Relaxed structures: Fm-3m TbAs(100) on C2/m TaSb2(20-1)

8 cells of TbAs(100) on 5 of TaSb2(20-1), with [01-3] along [132]; the film is strained by −0.3% and −1.8% in the plane and +0.5% along its normal. The learned potential PET-MAD placed the film on the substrate, for up to three pairs of terminations. DFT then relaxed up to 6 Å on each side of the interface, with the rest of the substrate held and the rest of the film rigid, and the same atoms of each slab alone.

The interface (32 As, 60 Sb, 30 Ta and 32 Tb atoms), relaxed in r2SCAN+rVV10:
154
Lattice="-5.5078 -7.2341 0 12.8515 -7.2341 0 0 0 38.4" pbc="T T F"
Sb -3.677 -7.962 6.862
Sb -0.006 -7.962 6.862
Sb 3.666 -7.962 6.862
Sb 7.338 -7.962 6.862
Sb 11.01 -7.962 6.862
Sb 3.668 -12.014 7.111
Sb 7.339 -12.014 7.111
Sb -1.84 -4.779 7.111
Sb 1.832 -4.779 7.111
Sb 5.503 -4.779 7.111
Ta 1.83 -9.907 7.978
Ta 5.502 -9.907 7.978
Ta 9.174 -9.907 7.978
Ta -0.006 -2.673 7.978
Ta 3.666 -2.673 7.978
Ta 7.34 -14.312 9.04
Ta -1.839 -7.077 9.04
Ta 1.832 -7.077 9.04
Ta 5.504 -7.077 9.04
Ta 9.176 -7.077 9.04
Sb 5.502 -12.23 9.587
Sb -3.677 -4.996 9.587
Sb -0.005 -4.996 9.587
Sb 3.666 -4.996 9.587
Sb 7.338 -4.996 9.587
Sb -0.003 -9.118 10.012
Sb 3.669 -9.118 10.012
Sb 7.341 -9.118 10.012
Sb 11.013 -9.118 10.012
Sb 1.833 -1.884 10.012
Sb -1.836 -7.261 11.954
Sb 1.836 -7.261 11.954
Sb 5.508 -7.261 11.954
Sb 9.18 -7.261 11.954
Sb 0 -0.027 11.954
Sb 5.508 -11.389 12.276
Sb 9.18 -11.389 12.276
Sb 0 -4.155 12.276
Sb 3.672 -4.155 12.276
Sb 7.344 -4.155 12.276
Ta 0 -9.311 12.914
Ta 3.672 -9.311 12.914
Ta 7.344 -9.311 12.914
Ta 11.016 -9.311 12.914
Ta 1.836 -2.077 12.914
Ta -3.672 -6.432 14.06
Ta 0 -6.432 14.06
Ta 3.672 -6.432 14.06
Ta 7.344 -6.432 14.06
Ta 11.016 -6.432 14.06
Sb 3.672 -11.588 14.698
Sb 7.344 -11.588 14.698
Sb -1.836 -4.354 14.698
Sb 1.836 -4.354 14.698
Sb 5.508 -4.354 14.698
Sb -1.836 -8.482 15.02
Sb 1.836 -8.482 15.02
Sb 5.508 -8.482 15.02
Sb 9.18 -8.482 15.02
Sb 0 -1.248 15.02
Sb 7.338 -6.654 16.968
Sb -3.655 -6.601 17.013
Sb 0.008 -6.599 17.01
Sb 3.649 -6.608 17.008
Sb 10.997 -6.636 16.986
Sb 3.64 -10.787 17.436
Sb 7.298 -10.77 17.418
Sb -1.829 -3.537 17.409
Sb 1.853 -3.5 17.422
Sb 5.486 -3.487 17.385
Ta 5.474 -8.688 17.943
Ta 1.845 -8.674 17.986
Ta 9.158 -8.697 17.998
Ta -1.815 -8.641 18.017
Ta 0.012 -1.421 17.964
Ta 9.128 -5.878 19.045
Ta 5.511 -5.801 19.007
Ta 7.331 -13.041 19.075
Ta -1.814 -5.785 19.126
Ta 1.809 -5.781 19.127
Sb 1.803 -11.045 19.913
Sb 9.157 -10.963 19.939
Sb 0.01 -3.691 19.887
Sb 5.433 -11.066 19.994
Sb 0.041 -7.821 20.037
Sb 7.251 -7.846 20.045
Sb 11.016 -7.826 19.987
Sb 3.733 -7.718 20.025
Sb 3.751 -3.8 20.003
Sb -3.726 -7.771 20.052
Tb 5.066 -5.605 22.632
As 9.608 -10.181 22.739
As 4.101 -8.375 22.665
As -1.447 -6.521 22.727
As 2.242 -4.82 22.712
Tb 3.198 -2.067 22.732
As 5.988 -11.998 22.791
Tb 3.198 -11.108 22.841
Tb 6.904 -9.267 22.842
Tb -4.153 -5.721 22.766
As 0.47 -10.17 22.878
Tb 1.304 -7.464 22.869
As 7.858 -6.521 22.864
Tb -0.496 -3.867 22.927
As 0.406 -1.193 22.899
Tb 10.554 -7.457 22.97
Tb 5.934 -11.984 25.727
As 3.2 -11.065 25.732
Tb 0.431 -10.197 25.708
Tb 9.606 -10.2 25.732
As 6.841 -9.266 25.7
Tb 4.091 -8.35 25.727
As 1.337 -7.467 25.729
Tb -1.422 -6.57 25.695
Tb 7.768 -6.556 25.723
As -4.165 -5.657 25.702
As 5.02 -5.674 25.664
Tb 2.286 -4.765 25.688
As 3.192 -2.055 25.674
Tb 0.45 -1.137 25.729
As 10.53 -7.481 25.784
As -0.486 -3.858 25.759
As 5.938 -11.989 28.61
Tb 3.185 -11.085 28.64
As 0.43 -10.181 28.61
As 9.61 -10.181 28.61
Tb 6.857 -9.277 28.64
As 4.102 -8.372 28.61
Tb 1.349 -7.468 28.64
Tb 10.529 -7.468 28.64
As -1.406 -6.563 28.61
As 7.774 -6.563 28.61
Tb -4.159 -5.66 28.64
Tb 5.021 -5.66 28.64
As 2.266 -4.755 28.61
Tb -0.487 -3.851 28.64
Tb 3.185 -2.042 28.64
As 0.43 -1.138 28.61
Tb 5.937 -11.987 31.44
Tb 0.429 -10.179 31.44
Tb 9.609 -10.179 31.44
Tb 4.101 -8.37 31.44
Tb -1.407 -6.562 31.44
Tb 7.773 -6.562 31.44
Tb 2.265 -4.753 31.44
Tb 0.429 -1.136 31.44
As 3.185 -11.083 31.587
As 6.857 -9.275 31.587
As 1.349 -7.466 31.587
As 10.529 -7.466 31.587
As -4.159 -5.658 31.587
As 5.021 -5.658 31.587
As -0.487 -3.849 31.587
As 3.185 -2.041 31.587

The strained slab of Fm-3m TbAs(100) alone (32 As and 32 Tb atoms), relaxed in r2SCAN+rVV10:
64
Lattice="-5.5078 -7.2341 0 12.8515 -7.2341 0 0 0 22.4" pbc="T T F"
As 5.939 -11.976 6.785
As 0.431 -10.167 6.785
As 9.611 -10.167 6.785
As 4.103 -8.358 6.785
As -1.405 -6.55 6.785
As 7.775 -6.55 6.785
As 2.267 -4.741 6.785
As 0.431 -1.124 6.785
Tb 3.183 -11.071 6.936
Tb 6.854 -9.262 6.936
Tb 1.347 -7.454 6.936
Tb 10.526 -7.454 6.936
Tb -4.161 -5.645 6.936
Tb 5.019 -5.645 6.936
Tb -0.489 -3.837 6.936
Tb 3.183 -2.028 6.936
Tb 5.938 -11.977 9.729
Tb 0.43 -10.169 9.729
Tb 9.61 -10.169 9.729
Tb 4.102 -8.36 9.729
Tb -1.406 -6.552 9.729
Tb 7.774 -6.552 9.729
Tb 2.266 -4.743 9.729
Tb 0.43 -1.126 9.729
As 3.184 -11.073 9.769
As 6.856 -9.264 9.769
As 1.348 -7.456 9.769
As 10.528 -7.456 9.769
As -4.16 -5.647 9.769
As 5.02 -5.647 9.769
As -0.488 -3.839 9.769
As 3.184 -2.03 9.769
As 5.938 -11.979 12.638
As 0.43 -10.171 12.638
As 9.61 -10.171 12.638
As 4.102 -8.362 12.638
As -1.406 -6.553 12.638
As 7.774 -6.553 12.638
As 2.266 -4.745 12.638
As 0.43 -1.128 12.638
Tb 3.185 -11.075 12.668
Tb 6.856 -9.267 12.668
Tb 1.349 -7.458 12.668
Tb 10.528 -7.458 12.668
Tb -4.159 -5.65 12.668
Tb 5.021 -5.65 12.668
Tb -0.487 -3.841 12.668
Tb 3.185 -2.033 12.668
Tb 5.937 -11.977 15.468
Tb 0.429 -10.169 15.468
Tb 9.608 -10.169 15.468
Tb 4.101 -8.36 15.468
Tb -1.407 -6.552 15.468
Tb 7.773 -6.552 15.468
Tb 2.265 -4.743 15.468
Tb 0.429 -1.126 15.468
As 3.185 -11.073 15.615
As 6.857 -9.265 15.615
As 1.349 -7.456 15.615
As 10.529 -7.456 15.615
As -4.159 -5.648 15.615
As 5.021 -5.648 15.615
As -0.487 -3.839 15.615
As 3.185 -2.031 15.615
